Relaxed structures: R-3c Al2O3(01-12) on I4/mmm Ba2HfS4(001)

1 cell of Al2O3(01-12) on 1 of Ba2HfS4(001), with [01-1-1] along [010]; the film is strained by +3.6% and −3.8% in the plane and +0.3% along its normal. The learned potential PET-MAD placed the film on the substrate, for up to three pairs of terminations. DFT then relaxed up to 6 Å on each side of the interface, with the rest of the substrate held and the rest of the film rigid, and the same atoms of each slab alone.

The interface (20 Al, 6 Ba, 3 Hf, 30 O and 12 S atoms), relaxed in r2SCAN+rVV10:
71
Lattice="4.9221 0 0 0 4.9221 0 0 0 53.76" pbc="T T F"
S 4.919 4.919 7.432
Ba 2.464 2.459 7.851
S 0.004 2.459 9.992
Hf 0.001 4.92 9.951
S 2.462 4.919 9.991
Ba 2.461 2.461 12.225
S 0 0 12.544
S 2.461 2.461 15.3
Ba 0 0 15.618
S 2.461 0 17.856
S 0 2.461 17.856
Hf 2.461 2.461 17.856
Ba 0 0 20.094
S 2.461 2.461 20.413
S 0 0 23.168
Ba 2.461 2.461 23.487
Hf 0.012 0.027 25.721
S 2.47 0.067 25.71
S 0.028 2.478 25.687
Ba 2.524 2.674 27.904
S 4.894 4.844 28.288
O 3.991 2.244 30.371
O 1.586 3.053 30.372
Al 4.842 3.848 30.584
Al 2.396 1.523 30.906
O 0.994 0.462 31.327
O 3.44 4.882 31.313
Al 4.579 1.48 32.087
Al 2.068 3.899 32.087
O 0.328 3.178 32.489
O 2.789 2.195 32.552
O 4.488 0.707 33.801
O 2.023 4.653 33.806
Al 2.738 1.433 34.206
Al 0.27 3.915 34.172
O 1.366 2.413 34.905
O 3.832 2.942 34.909
Al 4.922 1.438 35.605
Al 2.459 3.912 35.604
O 3.166 0.705 35.952
O 0.707 4.647 35.954
O 4.836 2.186 37.306
O 2.372 3.164 37.305
Al 3.082 1.451 37.655
Al 0.622 3.9 37.655
O 1.711 0.479 38.371
O 4.17 4.871 38.369
Al 0.337 1.451 39.086
Al 2.8 3.899 39.087
O 3.507 2.186 39.437
O 1.044 3.166 39.434
O 0.25 0.703 40.787
O 2.714 4.647 40.789
Al 3.422 1.44 41.137
Al 0.961 3.912 41.137
O 2.048 2.41 41.851
O 4.511 2.94 41.854
Al 0.678 1.438 42.565
Al 3.139 3.913 42.565
O 3.846 0.698 42.947
O 1.387 4.653 42.947
O 0.63 2.186 44.225
O 3.092 3.166 44.225
Al 3.774 1.433 44.675
Al 1.314 3.919 44.675
O 2.401 0.479 45.461
O 4.863 4.872 45.462
Al 1.027 1.598 45.957
Al 3.488 3.754 45.958
O 4.309 2.223 46.361
O 1.848 3.129 46.36

The strained slab of R-3c Al2O3(01-12) alone (20 Al and 30 O atoms), relaxed in r2SCAN+rVV10:
50
Lattice="4.9221 0 0 0 4.9221 0 0 0 30.24" pbc="T T F"
O 4.04 2.232 7.137
O 1.579 3.135 7.137
Al 2.398 1.603 7.537
Al 4.859 3.764 7.536
O 1.022 0.486 8.038
O 3.483 4.88 8.038
Al 4.569 1.443 8.817
Al 2.107 3.924 8.817
O 2.791 2.194 9.27
O 0.33 3.173 9.27
O 4.498 0.706 10.542
O 2.038 4.661 10.542
Al 2.746 1.447 10.933
Al 0.285 3.921 10.932
O 1.377 2.421 11.651
O 3.839 2.947 11.651
Al 0.009 1.446 12.348
Al 2.469 3.92 12.346
O 3.175 0.713 12.695
O 0.717 4.655 12.697
O 4.845 2.194 14.049
O 2.381 3.172 14.048
Al 3.092 1.459 14.397
Al 0.631 3.909 14.398
O 1.72 0.487 15.114
O 4.179 4.879 15.111
Al 0.347 1.459 15.829
Al 2.809 3.907 15.83
O 3.517 2.194 16.179
O 1.054 3.174 16.177
O 0.259 0.711 17.53
O 2.723 4.655 17.531
Al 3.432 1.448 17.88
Al 0.97 3.92 17.88
O 2.057 2.418 18.594
O 4.521 2.949 18.596
Al 0.688 1.446 19.308
Al 3.149 3.921 19.308
O 3.856 0.706 19.69
O 1.396 4.661 19.69
O 0.64 2.195 20.967
O 3.101 3.174 20.968
Al 3.784 1.441 21.417
Al 1.323 3.927 21.417
O 2.41 0.487 22.203
O 4.872 4.88 22.205
Al 1.037 1.607 22.7
Al 3.498 3.762 22.7
O 4.318 2.232 23.103
O 1.857 3.137 23.103
